Relaxed structures from a DFT study of an N dangling bond (backed by two Ga and one Al) near the interface of Si3N4 on the polar faces of Al0.25Ga0.75N

They can include metastable forms and reference structures, such as a clean host or a free molecule. Learned potentials proposed many of the starting structures, and made any amorphous part.

A reaction's end (Al20Ga55H22N146Si50, net moment 1 μB), relaxed in r2SCAN:
293
Lattice="11.4786 0 0 -0.4415 11.4701 0 -0.3003 -0.2072 23.7841" pbc="T T T"
H 7.263 10.318 0.012
N 10.197 1.203 0.47
N 0.044 6.631 0.536
N 9.175 4.408 0.677
N 6.991 1.976 0.78
N 3.832 2.714 0.833
N 0.748 3.521 0.835
N 6.093 5.016 0.769
N 2.117 8.898 0.843
N 10.56 9.682 0.814
N 4.302 11.079 0.771
N 1.634 0.417 0.941
N 8.309 7.367 0.91
N 3.093 5.791 0.957
N 7.47 10.426 0.995
N 5.244 8.032 1.114
Ga 8.741 2.498 1.237
Al 0.402 1.679 1.349
Ga 10.144 7.856 1.324
Al 9.25 10.972 1.304
Ga 6.534 0.275 1.42
Ga 3.357 0.894 1.431
Ga 5.689 3.182 1.395
Ga 10.951 4.872 1.396
Ga 7.835 5.571 1.443
Ga 1.791 7.047 1.376
Al 0.834 10.19 1.41
Ga 2.572 4.084 1.461
Al 4.759 6.237 1.454
Ga 7.009 8.638 1.532
Ga 3.889 9.339 1.491
N 8.789 2.514 3.248
N 9.226 10.938 3.224
N 0.356 1.754 3.266
N 10.964 4.845 3.308
N 10.103 7.841 3.285
N 0.856 10.077 3.32
N 6.525 0.205 3.367
N 3.489 0.955 3.379
N 5.661 3.317 3.355
N 2.572 4.05 3.407
N 7.825 5.545 3.366
N 4.819 6.314 3.384
N 1.734 7.111 3.371
N 3.887 9.328 3.428
N 6.958 8.615 3.453
Ga 1.682 0.445 3.916
Ga 10.096 1.241 3.937
Ga 6.997 2.011 3.928
Ga 9.202 4.284 3.948
Al 3.034 5.823 3.926
Ga 10.543 9.649 3.925
Ga 3.901 2.751 3.988
Ga 0.8 3.515 3.966
Al 6.091 5.048 3.976
Ga -0.035 6.608 3.989
Ga 8.336 7.339 3.974
Al 5.215 8.078 3.995
Al 2.129 8.856 3.996
Ga 7.457 10.438 3.966
Ga 4.342 11.148 4.033
N 2.995 5.842 5.85
N 1.692 0.46 5.889
N 10.096 1.226 5.89
N 6.987 1.956 5.899
N 3.894 2.749 5.929
N 0.772 3.542 5.92
N 9.252 4.298 5.898
N 6.107 5.04 5.859
N -0.033 6.557 5.939
N 8.335 7.358 5.91
N 5.19 8.128 5.881
N 2.16 8.851 5.896
N 10.534 9.651 5.877
N 7.421 10.455 5.918
N 4.368 11.13 5.984
Al 6.546 0.213 6.53
Ga 8.761 2.498 6.511
Ga 5.668 3.256 6.533
Ga 2.568 4.049 6.523
Al 10.981 4.801 6.521
Ga 7.873 5.556 6.496
Ga 4.773 6.32 6.512
Al 1.719 7.094 6.491
Ga 10.113 7.873 6.53
Ga 6.974 8.642 6.498
Al 3.893 9.364 6.518
Ga 0.829 10.145 6.548
Ga 9.21 10.915 6.54
Ga 3.451 0.963 6.563
Ga 0.383 1.736 6.557
N 6.536 0.215 8.433
N 10.991 4.79 8.416
N 7.826 5.553 8.43
N 1.725 7.095 8.38
N 6.944 8.625 8.443
N 3.921 9.328 8.408
N 3.421 1 8.525
N 0.417 1.699 8.527
N 8.757 2.501 8.452
N 5.63 3.282 8.49
N 2.61 4.005 8.483
N 4.827 6.315 8.472
N 10.106 7.91 8.471
N 0.845 10.191 8.52
N 9.211 10.914 8.491
Ga 9.199 4.311 9.028
Al 6.106 5.032 9.048
Ga -0.04 6.602 9.025
Ga 8.314 7.359 9.012
Al 5.221 8.089 9.026
Ga 10.087 1.234 9.109
Ga 6.98 1.997 9.091
Al 3.897 2.755 9.102
Ga 0.841 3.516 9.132
Ga 3.021 5.814 9.088
Ga 2.153 8.857 9.11
Ga 7.427 10.407 9.081
Ga 4.308 11.133 9.063
Al 1.717 0.453 9.169
Ga 10.559 9.692 9.188
N 9.193 4.313 10.95
N 6.127 5.001 10.941
N -0.018 6.642 10.947
N 8.342 7.381 10.92
N 5.21 8.087 10.912
N 3.902 2.764 11.001
N 2.964 5.841 11.035
N 7.43 10.411 11.042
N 4.262 11.049 11.003
N 1.686 0.454 11.094
N 10.068 1.295 11.053
N 7.038 1.981 11.062
N 0.817 3.495 11.131
N 2.179 8.806 11.077
N 10.557 9.755 11.207
Ga 10.966 4.867 11.525
Ga 6.464 0.167 11.587
Al 8.785 2.579 11.578
Ga 5.669 3.23 11.629
Ga 7.859 5.621 11.58
Ga 4.782 6.273 11.554
Ga 10.097 7.901 11.599
Ga 6.982 8.596 11.56
Al 3.927 9.268 11.604
Ga 3.475 0.968 11.71
Al 0.351 1.706 11.654
Al 1.669 7.071 11.674
Ga 2.603 4.058 11.781
Ga 9.13 11.025 11.755
Ga 0.943 10.117 11.867
H 0.226 1.509 13.231
H 3.722 1.125 13.288
N 6.092 0.01 13.418
N 8.941 2.947 13.383
N 6.977 8.284 13.447
N 10.791 5.203 13.45
N 8.072 5.772 13.495
N 5.005 6.112 13.451
N 1.392 7.153 13.545
N 9.99 7.82 13.492
N 4.056 8.695 13.553
N 5.574 3.145 13.724
N 2.95 4.278 13.655
N 9.021 -0.002 13.8
N 1.572 9.834 13.812
H 6.547 3.395 13.94
H -0.018 4.537 13.87
Si 9.145 4.567 13.932
H 4.259 9.63 13.947
Si 8.393 7.418 14.003
Si 5.487 7.621 14.041
Si -0.216 6.843 14.113
Si 4.553 4.659 14.209
H 0.442 2.653 14.291
Si 2.381 8.346 14.313
Si 5.603 1.345 14.444
H 9.32 10.973 14.352
Si 6.955 11.185 14.481
Si 8.837 1.723 14.563
N 0.549 3.391 15.001
N 7.258 1.387 15.141
Si 2.171 3.901 15.118
Si 0.894 10.608 15.105
N 1.524 0.809 15.374
N 10.668 10.652 15.528
N 9.199 4.322 15.601
N 3.369 2.742 15.705
N 8.462 7.86 15.71
N 4.657 0.467 15.767
N 10.092 1.839 15.767
N 5.686 7.658 15.752
N 6.586 10.179 15.785
N 4.707 4.84 15.941
N -0.386 6.795 15.865
Si 10.613 3.46 16.025
N 2.804 8.049 16.003
Si -0.102 0.812 16.133
Si 3.022 1.181 16.141
H 9.039 5.116 16.207
N 1.948 5.256 16.244
Si 7.034 8.591 16.292
Si 9.802 7.587 16.746
Si 4.368 7.931 16.745
N 1.281 10.025 16.746
Si 4.538 3.349 16.836
Si 5.267 10.867 16.775
H 6.425 2.071 16.92
Si 0.497 5.755 17.001
Si 3.441 5.397 17.051
Si -0.37 10.202 17.148
Si 2.506 9.168 17.448
N 4.242 9.579 17.382
N 11.071 4.212 17.465
N 5.699 2.372 17.577
H 6.806 6.049 17.692
N 2.596 1.355 17.79
N 10.295 8.92 17.789
N -0.146 0.319 17.858
N 9.394 6.436 17.938
N 4.052 6.705 17.949
N 6.855 0.126 18.027
N 7.084 8.771 18.005
N 3.494 4.007 18.052
H 2.037 0.619 18.194
N 0.6 6.752 18.436
H 8.75 2.139 18.49
Si 7.924 5.995 18.647
Si 7.373 10.364 18.731
Si 2.669 2.737 18.792
Si 10.059 3.889 18.905
Si 5.92 1.283 19.004
N 9.64 2.208 18.977
N 8.352 4.431 19.193
Si 10.563 6.515 19.221
N 2.103 8.852 19.184
Si 10.361 0.688 19.274
N 8.978 10.675 19.358
Si 10.108 9.3 19.492
Si 6.5 8.13 19.569
Si 4.271 6.285 19.672
N 4.98 -0.05 19.804
N 1.289 3.031 19.817
Si 1.599 7.271 19.787
N 10.925 4.981 19.93
N 3.799 2.314 19.99
N 5.422 4.912 20.02
N 2.557 5.86 20.116
N 7.496 6.866 20.101
N 4.891 7.934 20.113
N 6.394 2.483 20.227
N 9.896 7.774 20.166
N 6.641 9.759 20.17
Si 7.11 4.047 20.293
N 2.139 0.326 20.361
N -0.029 9.892 20.447
Si 1.716 10.071 20.427
Si 1.122 4.658 20.463
Si 4.89 3.38 20.611
Si 4.786 9.748 20.65
Si 3.773 0.746 20.651
Si 1.125 1.603 20.904
N 10.986 0.94 20.995
H -0.39 10.704 20.965
Si 8.693 7.38 21.32
N 0.696 7.372 21.406
H 0.154 8.235 21.363
N 3.141 9.898 21.515
Si 7.264 10.1 21.769
N 8.367 0.291 22.009
N 7.354 4.313 22.033
N 0.776 4.835 22.18
N 9.545 6.034 22.215
N 8.216 8.757 22.172
H 7.563 0.835 22.343
N 4.074 0.949 22.331
N 4.509 3.66 22.27
N 5.534 10.161 22.256
Si 9.807 1.262 22.368
N 1.668 2.302 22.392
N 10.112 3.041 22.376
H 5.523 6.156 22.413
H 3.557 7.587 22.448
Si -0.164 6.246 22.496
Si 8.96 4.407 22.685
H 3.292 6.95 22.73
Si 5.776 4.757 22.797
Si 4.052 10.832 22.805
Si 3.424 2.42 22.894
Si 0.372 3.355 22.894
H 1.896 8.667 23.606
H 10.207 9.451 23.574
H 7.948 7.314 23.683

A reaction's end (Al20Ga55H22N146Si50, net moment 1 μB), relaxed in r2SCAN:
293
Lattice="11.4786 0 0 -0.4415 11.4701 0 -0.3003 -0.2072 23.7841" pbc="T T T"
N 10.203 1.193 0.459
N 0.057 6.625 0.542
N 9.179 4.399 0.683
N 6.998 1.972 0.772
N 3.838 2.709 0.831
N 0.759 3.519 0.836
N 6.103 5.021 0.768
N 2.138 8.892 0.834
N 10.579 9.672 0.82
N 4.312 11.073 0.766
N 1.645 0.41 0.938
N 3.114 5.799 0.943
N 5.259 8.034 0.904
N 8.328 7.35 0.954
N 7.488 10.406 0.987
Ga 8.749 2.491 1.237
Al 0.414 1.674 1.343
Ga 10.161 7.848 1.335
Al 9.265 10.96 1.307
Ga 6.552 0.263 1.401
Ga 3.368 0.889 1.432
Ga 5.696 3.18 1.392
Ga 10.958 4.868 1.398
Al 4.776 6.261 1.448
Ga 1.803 7.042 1.371
Al 0.854 10.182 1.409
Ga 2.587 4.093 1.454
Ga 7.845 5.551 1.468
Ga 7.003 8.619 1.54
Ga 3.914 9.323 1.486
N 8.798 2.508 3.246
N 9.238 10.932 3.225
N 0.366 1.749 3.261
N 10.972 4.84 3.31
N 10.115 7.838 3.295
N 0.871 10.072 3.319
N 6.538 0.197 3.353
N 3.5 0.949 3.377
N 5.67 3.314 3.351
N 2.584 4.051 3.401
N 7.832 5.534 3.385
N 4.834 6.322 3.369
N 1.745 7.107 3.368
N 6.958 8.607 3.447
N 3.907 9.314 3.412
Ga 1.692 0.441 3.914
Ga 10.106 1.236 3.936
Ga 7.005 2.004 3.922
Al 3.05 5.824 3.921
Ga 10.557 9.645 3.927
Ga 3.91 2.748 3.983
Ga 0.812 3.512 3.961
Ga 9.212 4.276 3.954
Al 6.093 5.048 3.976
Ga -0.022 6.603 3.99
Ga 8.343 7.336 3.976
Al 5.225 8.073 4.009
Al 2.147 8.851 3.991
Ga 7.465 10.429 3.962
Ga 4.355 11.138 4.024
N 3.005 5.84 5.847
N 1.699 0.457 5.886
N 10.104 1.224 5.888
N 6.994 1.952 5.895
N 3.901 2.746 5.925
N 0.781 3.54 5.916
N 9.26 4.294 5.902
N 6.111 5.037 5.86
N -0.024 6.554 5.941
N 8.342 7.356 5.911
N 5.198 8.126 5.888
N 2.171 8.849 5.893
N 10.543 9.649 5.878
N 7.429 10.452 5.914
N 4.376 11.126 5.977
Al 6.554 0.209 6.526
Ga 8.767 2.494 6.51
Ga 5.675 3.253 6.531
Ga 2.575 4.047 6.519
Al 10.989 4.798 6.521
Ga 7.879 5.553 6.494
Ga 4.779 6.316 6.516
Al 1.728 7.093 6.489
Ga 10.12 7.87 6.529
Ga 6.983 8.64 6.5
Al 3.9 9.363 6.519
Ga 0.838 10.142 6.546
Ga 9.217 10.913 6.538
Ga 3.459 0.96 6.558
Ga 0.391 1.734 6.555
N 6.541 0.214 8.43
N 10.997 4.789 8.416
N 7.831 5.552 8.43
N 1.73 7.095 8.378
N 6.949 8.624 8.444
N 3.926 9.328 8.408
N 3.426 1 8.521
N 0.422 1.698 8.526
N 8.761 2.5 8.451
N 5.635 3.282 8.488
N 2.615 4.005 8.48
N 4.831 6.314 8.474
N 10.111 7.91 8.47
N 0.851 10.19 8.518
N 9.216 10.913 8.49
Ga 9.204 4.31 9.026
Al 6.111 5.031 9.047
Ga -0.034 6.601 9.025
Ga 8.319 7.358 9.011
Al 5.225 8.09 9.026
Ga 10.091 1.234 9.108
Ga 6.985 1.997 9.089
Al 3.902 2.755 9.1
Ga 0.845 3.515 9.131
Ga 3.024 5.813 9.087
Ga 2.157 8.857 9.11
Ga 7.432 10.407 9.08
Ga 4.312 11.133 9.06
Al 1.722 0.452 9.166
Ga 10.563 9.692 9.187
N 9.196 4.314 10.949
N 6.13 5.003 10.94
N -0.015 6.643 10.947
N 8.345 7.382 10.919
N 5.211 8.089 10.912
N 3.903 2.766 11
N 2.965 5.842 11.033
N 7.431 10.413 11.042
N 4.263 11.051 11
N 1.689 0.455 11.092
N 10.07 1.297 11.052
N 7.041 1.983 11.06
N 0.818 3.495 11.13
N 2.18 8.808 11.078
N 10.559 9.756 11.206
Ga 10.968 4.868 11.526
Ga 4.784 6.274 11.55
Ga 6.465 0.17 11.583
Al 8.788 2.581 11.577
Ga 5.67 3.232 11.627
Ga 7.862 5.622 11.579
Ga 10.1 7.902 11.599
Ga 6.984 8.598 11.558
Al 3.928 9.27 11.602
Ga 3.477 0.97 11.707
Al 0.353 1.707 11.653
Al 1.671 7.072 11.674
Ga 2.603 4.059 11.78
Ga 9.131 11.027 11.754
Ga 0.943 10.119 11.868
H 0.23 1.509 13.23
H 3.722 1.131 13.286
N 6.086 0.017 13.412
N 8.943 2.95 13.383
N 5.002 6.115 13.447
N 6.976 8.286 13.445
N 10.792 5.206 13.452
N 8.072 5.774 13.495
N 1.392 7.156 13.545
N 9.99 7.822 13.491
N 4.052 8.7 13.551
N 5.567 3.151 13.722
N 2.942 4.285 13.655
N 9.017 0.003 13.798
N 1.563 9.836 13.818
H 6.538 3.403 13.942
H -0.019 4.539 13.873
Si 9.146 4.571 13.932
H 4.257 9.634 13.946
Si 8.393 7.42 14.002
Si 5.483 7.624 14.035
Si -0.216 6.847 14.115
Si 4.545 4.665 14.206
H 0.439 2.652 14.296
Si 2.377 8.35 14.313
Si 5.594 1.351 14.438
H 9.311 10.975 14.353
Si 6.949 11.195 14.473
Si 8.833 1.728 14.563
N 0.543 3.393 15.002
N 7.252 1.395 15.135
Si 2.162 3.909 15.119
Si 0.88 10.603 15.115
N 1.51 0.806 15.38
N 10.655 10.646 15.543
N 9.197 4.325 15.6
N 3.356 2.746 15.704
N 5.681 7.663 15.746
N 8.461 7.866 15.708
N 4.647 0.473 15.761
N 10.085 1.84 15.771
N 6.576 10.188 15.772
N 4.695 4.846 15.938
N -0.387 6.804 15.868
Si 10.61 3.461 16.028
N 2.8 8.052 16.003
Si -0.115 0.808 16.142
Si 3.01 1.184 16.138
H 9.041 5.121 16.204
N 1.936 5.263 16.249
Si 7.028 8.601 16.275
Si 9.8 7.593 16.75
Si 4.364 7.937 16.741
Si 4.526 3.355 16.831
N 1.27 10.021 16.755
Si 5.257 10.874 16.766
H 6.415 2.08 16.915
Si 0.484 5.761 17.013
Si 3.432 5.404 17.05
Si -0.38 10.199 17.166
N 4.236 9.585 17.379
N 11.066 4.212 17.47
Si 2.5 9.17 17.452
N 5.688 2.38 17.571
H 6.824 6.02 17.618
N 2.588 1.357 17.788
N 10.281 8.919 17.809
N -0.157 0.319 17.868
N 9.402 6.435 17.934
N 4.052 6.71 17.947
N 6.844 0.138 18.016
N 7.067 8.791 17.983
N 3.484 4.013 18.05
H 2.029 0.621 18.193
H 8.734 2.144 18.514
N 0.585 6.753 18.454
Si 7.917 5.991 18.603
Si 7.362 10.375 18.712
Si 2.661 2.741 18.788
Si 10.052 3.891 18.907
Si 5.907 1.292 18.997
N 9.633 2.21 18.985
N 8.345 4.436 19.183
Si 10.541 6.521 19.248
N 2.101 8.853 19.189
Si 10.351 0.688 19.281
N 8.961 10.677 19.372
Si 6.483 8.143 19.534
Si 10.081 9.28 19.519
Si 4.267 6.287 19.671
N 4.967 -0.051 19.798
N 1.286 3.03 19.819
Si 1.594 7.272 19.793
N 10.919 4.978 19.937
N 3.797 2.314 19.981
N 5.416 4.912 20.017
N 7.478 6.879 20.024
N 2.559 5.867 20.123
N 4.883 7.942 20.115
N 6.619 9.775 20.148
N 6.39 2.489 20.221
N 9.851 7.761 20.206
Si 7.104 4.06 20.287
N 2.132 0.319 20.362
Si 1.704 10.064 20.434
Si 1.117 4.657 20.465
N -0.042 9.885 20.455
Si 3.764 0.751 20.643
Si 4.887 3.378 20.609
Si 4.766 9.745 20.637
Si 1.121 1.6 20.906
N 10.981 0.94 20.998
H -0.401 10.697 20.974
Si 8.599 7.349 21.371
N 0.7 7.374 21.413
H 0.143 8.228 21.369
N 3.134 9.879 21.527
Si 7.23 10.224 21.718
N 8.334 0.382 21.976
N 7.35 4.328 22.029
N 8.329 8.937 22.108
N 0.791 4.833 22.182
N 9.569 6.023 22.225
N 5.532 10.173 22.24
N 4.066 0.943 22.323
H 7.542 0.938 22.323
N 4.512 3.641 22.27
H 7.311 7.192 22.337
Si 9.809 1.286 22.365
N 1.667 2.295 22.393
N 10.118 3.05 22.38
H 5.422 6.124 22.395
Si -0.156 6.241 22.498
Si 8.963 4.414 22.691
Si 5.765 4.748 22.797
Si 4.042 10.832 22.801
Si 3.422 2.413 22.894
Si 0.379 3.357 22.896
H 1.908 8.664 23.597
H 10.234 9.447 23.58
H 7.935 7.176 23.716
H 4.986 7.876 23.666
H 7.037 10.065 23.781

A reaction's end (Al20Ga55H22N146Si50, net moment 1 μB), relaxed in r2SCAN:
293
Lattice="11.4786 0 0 -0.4415 11.4701 0 -0.3003 -0.2072 23.7841" pbc="T T T"
H 7.264 10.319 0.013
N 10.197 1.202 0.472
N 0.045 6.631 0.537
N 9.175 4.408 0.679
N 6.991 1.976 0.781
N 3.832 2.713 0.834
N 0.748 3.52 0.836
N 6.093 5.016 0.771
N 2.117 8.898 0.843
N 10.56 9.681 0.816
N 4.302 11.079 0.773
N 1.634 0.417 0.942
N 8.309 7.367 0.912
N 3.093 5.79 0.958
N 7.47 10.426 0.997
N 5.244 8.032 1.116
Ga 8.741 2.497 1.238
Ga 10.144 7.856 1.325
Al 9.25 10.971 1.305
Ga 6.535 0.274 1.422
Ga 3.357 0.894 1.433
Al 0.402 1.679 1.351
Ga 5.689 3.181 1.397
Ga 10.951 4.872 1.397
Ga 7.835 5.571 1.445
Ga 1.791 7.047 1.377
Al 0.835 10.189 1.411
Ga 2.572 4.084 1.462
Al 4.759 6.236 1.455
Ga 7.01 8.638 1.534
Ga 3.889 9.338 1.492
N 8.789 2.514 3.249
N 9.226 10.938 3.225
N 0.356 1.754 3.268
N 10.964 4.844 3.309
N 10.103 7.841 3.287
N 0.856 10.077 3.321
N 6.526 0.204 3.369
N 3.489 0.955 3.38
N 5.661 3.317 3.356
N 2.572 4.05 3.409
N 7.825 5.545 3.367
N 4.82 6.314 3.385
N 1.734 7.111 3.372
N 3.887 9.328 3.429
N 6.958 8.615 3.454
Ga 1.682 0.445 3.917
Ga 10.096 1.241 3.938
Ga 6.998 2.011 3.93
Ga 9.202 4.284 3.949
Al 3.034 5.823 3.928
Ga 10.543 9.649 3.926
Ga 3.901 2.751 3.989
Ga 0.801 3.514 3.967
Al 6.091 5.048 3.977
Ga -0.035 6.607 3.99
Ga 8.337 7.338 3.975
Al 5.215 8.078 3.996
Al 2.13 8.856 3.997
Ga 7.457 10.438 3.968
Ga 4.342 11.147 4.035
N 1.692 0.459 5.89
N 10.096 1.226 5.891
N 6.987 1.956 5.901
N 3.894 2.749 5.931
N 0.773 3.542 5.921
N 9.252 4.298 5.899
N 6.107 5.04 5.86
N 2.995 5.841 5.851
N -0.033 6.557 5.941
N 8.336 7.358 5.911
N 5.19 8.128 5.882
N 2.16 8.851 5.898
N 10.534 9.651 5.878
N 7.421 10.455 5.919
N 4.368 11.13 5.985
Al 6.546 0.212 6.531
Ga 8.761 2.497 6.512
Ga 5.668 3.256 6.535
Ga 2.568 4.049 6.524
Al 10.981 4.8 6.522
Ga 7.873 5.555 6.497
Ga 4.773 6.32 6.513
Al 1.719 7.094 6.492
Ga 10.113 7.873 6.531
Ga 6.974 8.642 6.499
Al 3.893 9.364 6.519
Ga 0.829 10.145 6.549
Ga 9.21 10.915 6.542
Ga 3.451 0.963 6.564
Ga 0.383 1.736 6.558
N 6.536 0.215 8.434
N 10.991 4.789 8.418
N 7.826 5.552 8.432
N 1.725 7.095 8.381
N 6.944 8.624 8.444
N 3.921 9.328 8.409
N 3.421 1 8.526
N 0.417 1.699 8.529
N 8.757 2.501 8.454
N 5.63 3.282 8.492
N 2.61 4.005 8.484
N 4.827 6.315 8.473
N 10.106 7.91 8.472
N 0.845 10.191 8.521
N 9.211 10.914 8.492
Ga 9.199 4.311 9.029
Al 6.106 5.032 9.049
Ga -0.04 6.602 9.027
Ga 8.314 7.359 9.013
Al 5.221 8.089 9.027
Ga 10.087 1.234 9.11
Ga 6.98 1.997 9.092
Al 3.898 2.755 9.104
Ga 0.841 3.516 9.134
Ga 3.021 5.814 9.089
Ga 2.153 8.857 9.111
Ga 7.427 10.407 9.082
Ga 4.308 11.132 9.064
Al 1.717 0.452 9.17
Ga 10.559 9.692 9.19
N 6.127 5.001 10.943
N -0.018 6.642 10.948
N 8.342 7.381 10.921
N 5.209 8.087 10.914
N 3.902 2.764 11.003
N 9.193 4.313 10.951
N 2.964 5.841 11.036
N 7.43 10.411 11.044
N 4.262 11.049 11.005
N 1.686 0.454 11.095
N 10.068 1.295 11.054
N 7.038 1.98 11.063
N 0.817 3.494 11.133
N 2.179 8.806 11.079
N 10.557 9.755 11.208
Ga 10.966 4.867 11.527
Ga 6.464 0.167 11.589
Al 8.785 2.579 11.579
Ga 5.669 3.23 11.631
Ga 7.859 5.62 11.582
Ga 4.782 6.273 11.555
Ga 10.097 7.901 11.601
Ga 6.982 8.596 11.561
Al 3.927 9.267 11.606
Ga 3.475 0.968 11.711
Al 0.351 1.706 11.655
Al 1.669 7.071 11.675
Ga 2.603 4.058 11.783
Ga 9.13 11.025 11.756
Ga 0.943 10.117 11.868
H 0.226 1.508 13.233
H 3.723 1.125 13.289
N 6.092 0.01 13.42
N 8.941 2.947 13.385
N 6.977 8.284 13.448
N 10.791 5.203 13.452
N 8.072 5.772 13.497
N 5.005 6.112 13.452
N 1.392 7.153 13.547
N 9.99 7.82 13.493
N 4.056 8.695 13.554
N 5.574 3.144 13.725
N 2.951 4.278 13.656
N 9.021 -0.002 13.801
N 1.572 9.833 13.813
H 6.547 3.395 13.941
H -0.018 4.537 13.871
Si 9.145 4.567 13.934
H 4.259 9.63 13.948
Si 8.393 7.418 14.004
Si 5.487 7.621 14.042
Si -0.216 6.843 14.114
Si 4.554 4.659 14.211
H 0.443 2.652 14.293
Si 2.381 8.345 14.314
Si 5.603 1.345 14.445
H 9.32 10.973 14.353
Si 6.955 11.185 14.482
Si 8.838 1.723 14.564
N 0.549 3.391 15.002
N 7.259 1.387 15.143
Si 2.171 3.901 15.119
Si 0.894 10.607 15.107
N 1.524 0.809 15.375
N 10.668 10.652 15.529
N 9.198 4.322 15.602
N 3.369 2.742 15.707
N 8.462 7.86 15.711
N 4.657 0.467 15.768
N 10.093 1.839 15.768
N 5.686 7.658 15.753
N 6.586 10.179 15.786
N 4.707 4.84 15.943
N -0.386 6.794 15.866
Si 10.614 3.46 16.026
N 2.804 8.049 16.004
Si -0.102 0.812 16.134
Si 3.022 1.181 16.142
H 9.038 5.114 16.209
N 1.948 5.255 16.246
Si 7.034 8.591 16.294
Si 9.802 7.587 16.747
Si 4.368 7.931 16.746
N 1.281 10.025 16.747
Si 4.539 3.349 16.837
Si 5.267 10.867 16.776
H 6.425 2.071 16.921
Si 0.497 5.755 17.002
Si 3.441 5.397 17.052
Si -0.369 10.202 17.149
Si 2.506 9.168 17.449
N 4.242 9.579 17.383
N 11.071 4.212 17.467
N 5.699 2.372 17.578
H 6.806 6.049 17.693
N 2.596 1.355 17.791
N 10.296 8.92 17.791
N -0.146 0.319 17.86
N 9.394 6.436 17.939
N 4.052 6.705 17.95
N 6.855 0.126 18.028
N 7.084 8.771 18.006
N 3.494 4.007 18.053
H 2.036 0.619 18.195
N 0.6 6.751 18.437
H 8.75 2.139 18.492
Si 7.924 5.995 18.648
Si 7.373 10.364 18.733
Si 2.669 2.737 18.794
Si 10.059 3.889 18.906
Si 5.92 1.283 19.006
N 9.64 2.208 18.978
N 8.352 4.431 19.194
Si 10.563 6.515 19.223
N 2.103 8.852 19.186
Si 10.361 0.688 19.275
N 8.978 10.675 19.36
Si 10.108 9.299 19.494
Si 6.5 8.13 19.57
Si 4.271 6.285 19.673
N 4.981 -0.051 19.806
N 1.289 3.032 19.818
Si 1.599 7.271 19.788
N 10.925 4.981 19.932
N 3.8 2.313 19.991
N 5.422 4.912 20.021
N 2.557 5.86 20.117
N 7.496 6.866 20.102
N 4.891 7.934 20.114
N 6.394 2.483 20.229
N 9.896 7.774 20.167
N 6.641 9.759 20.172
Si 7.11 4.047 20.295
N 2.139 0.326 20.361
N -0.03 9.892 20.449
Si 1.715 10.071 20.428
Si 1.122 4.658 20.464
Si 4.89 3.379 20.613
Si 3.773 0.746 20.652
Si 4.786 9.747 20.651
Si 1.125 1.603 20.906
N 10.986 0.94 20.996
H -0.39 10.705 20.966
Si 8.693 7.379 21.322
N 0.696 7.371 21.407
H 0.155 8.235 21.365
N 3.141 9.899 21.516
Si 7.264 10.1 21.77
N 8.367 0.29 22.011
N 7.354 4.313 22.034
N 0.777 4.834 22.182
N 9.546 6.034 22.216
N 8.215 8.757 22.174
H 7.563 0.834 22.345
N 4.074 0.948 22.332
N 4.509 3.659 22.272
N 5.534 10.161 22.257
Si 9.807 1.261 22.369
N 1.668 2.301 22.393
N 10.112 3.041 22.377
H 5.523 6.156 22.416
H 3.563 7.588 22.445
Si -0.164 6.246 22.497
Si 8.96 4.407 22.687
H 3.293 6.951 22.724
Si 5.776 4.756 22.799
Si 4.052 10.832 22.807
Si 3.424 2.42 22.896
Si 0.372 3.354 22.896
H 1.895 8.667 23.606
H 10.207 9.45 23.575
H 7.948 7.313 23.685
